Relaxed surfaces of Ca2PdAu (P4/mmm)

Miller indices refer to the conventional cell with roughly a = 5.0 Å, c = 3.6 Å. A slab's termination, or an adsorbate's site, needn't be the most stable one. Unless it was free, the lattice is the bulk crystal's, which may come from another functional.

A (100) slab (2 Au, 4 Ca and 2 Pd atoms), relaxed in RPBE with the first 4 atoms held:
8
Lattice="3.6736 0 0 0 5.1526 0 0 0 22.749" pbc="T T F"
Ca 1.837 0 10.086
Au 0 2.576 10.086
Pd 0 0 12.663
Ca 1.837 2.576 12.663
Ca 1.837 2.576 7.482
Pd 0 0 7.764
Au 0 2.576 15.113
Ca 1.837 0 15.165

A (100) slab (2 Au, 4 Ca and 2 Pd atoms), relaxed in RPBE with the first 4 atoms held:
8
Lattice="3.6736 0 0 0 5.1526 0 0 0 22.749" pbc="T T F"
Ca 1.837 2.576 6.232
Pd 0 0 6.514
Ca 1.837 0 8.836
Au 0 2.576 8.836
Ca 1.837 2.576 11.393
Pd 0 0 11.557
Au 0 2.576 13.845
Ca 1.837 0 13.971

A (100) slab with H added as an adsorbate (4 Au, 8 Ca, 1 H and 4 Pd atoms), relaxed in RPBE with the first 8 atoms held:
17
Lattice="3.6736 5.1526 0 -3.6736 5.1526 0 0 0 22.749" pbc="T T F"
Ca -1.837 5.153 6.334
Ca 1.837 5.153 6.334
Au 0 2.576 6.386
Au 0 7.729 6.386
Pd 0 0 8.836
Ca -1.837 2.576 8.836
Ca 1.837 2.576 8.836
Pd 0 5.153 8.836
Ca -1.822 5.202 11.365
Ca 1.822 5.202 11.365
Au 0 2.667 11.467
Au 0 7.863 11.647
Pd 0 5.058 13.669
Pd 0 10.098 13.722
Ca -1.882 7.63 14.092
Ca 1.882 7.63 14.092
H 0 1.11 14.868

A (100) slab with CO added as an adsorbate (4 Au, 1 C, 8 Ca, 1 O and 4 Pd atoms), relaxed in RPBE with the first 8 atoms held:
18
Lattice="3.6736 5.1526 0 -3.6736 5.1526 0 0 0 22.749" pbc="T T F"
Ca -1.837 5.153 6.334
Ca 1.837 5.153 6.334
Au 0 2.576 6.386
Au 0 7.729 6.386
Pd 0 0 8.836
Ca -1.837 2.576 8.836
Ca 1.837 2.576 8.836
Pd 0 5.153 8.836
Ca -1.837 5.155 11.349
Ca 1.837 5.183 11.366
Au 0.025 2.608 11.588
Au -0.025 7.761 11.588
Pd 0.378 5.109 13.928
Pd 3.295 5.109 13.928
Ca -1.837 2.884 14.099
Ca -1.837 7.381 14.11
C 1.837 5.19 15.367
O 1.837 5.238 16.562

A (100) slab with CO added as an adsorbate (4 Au, 1 C, 8 Ca, 1 O and 4 Pd atoms), relaxed in RPBE with the first 8 atoms held:
18
Lattice="3.6736 5.1526 0 -3.6736 5.1526 0 0 0 22.749" pbc="T T F"
Ca -1.837 5.153 6.334
Ca 1.837 5.153 6.334
Au 0 2.576 6.386
Au 0 7.729 6.386
Pd 0 0 8.836
Ca -1.837 2.576 8.836
Ca 1.837 2.576 8.836
Pd 0 5.153 8.836
Ca 1.837 5.057 11.337
Ca -1.837 5.275 11.359
Au -0.16 2.561 11.664
Au 0.16 7.713 11.664
Pd 0.41 5.657 13.836
Pd 3.263 5.657 13.836
Ca -1.837 3.301 14.206
Ca -1.837 7.598 14.227
C 1.837 5.003 15.116
O 1.837 4.189 16.034

A (100) slab with CO added as an adsorbate (4 Au, 1 C, 8 Ca, 1 O and 4 Pd atoms), relaxed in RPBE with the first 8 atoms held:
18
Lattice="3.6736 5.1526 0 -3.6736 5.1526 0 0 0 22.749" pbc="T T F"
Ca -1.837 5.153 6.334
Ca 1.837 5.153 6.334
Au 0 2.576 6.386
Au 0 7.729 6.386
Pd 0 0 8.836
Ca -1.837 2.576 8.836
Ca 1.837 2.576 8.836
Pd 0 5.153 8.836
Ca -1.84 5.166 11.358
Ca 1.84 5.166 11.358
Au 0 2.616 11.572
Au 0 7.78 11.692
Pd 0 5.024 13.634
Pd 0 9.871 13.822
Ca -1.905 7.541 14.18
Ca 1.905 7.541 14.18
C 0 0.429 15.555
O 0 1.603 15.927

A (100) slab (4 Au, 8 Ca and 4 Pd atoms), relaxed in RPBE with the first 8 atoms held:
16
Lattice="3.6736 5.1526 0 -3.6736 5.1526 0 0 0 22.749" pbc="T T F"
Ca -1.837 5.153 6.334
Ca 1.837 5.153 6.334
Au 0 2.576 6.386
Au 0 7.729 6.386
Pd 0 0 8.836
Ca -1.837 2.576 8.836
Ca 1.837 2.576 8.836
Pd 0 5.153 8.836
Ca -1.837 5.153 11.382
Ca 1.837 5.153 11.393
Au 0 2.577 11.515
Au 0 7.729 11.515
Pd -3.645 5.154 13.721
Pd -0.028 5.154 13.721
Ca 1.837 2.598 14.053
Ca 1.837 7.709 14.053
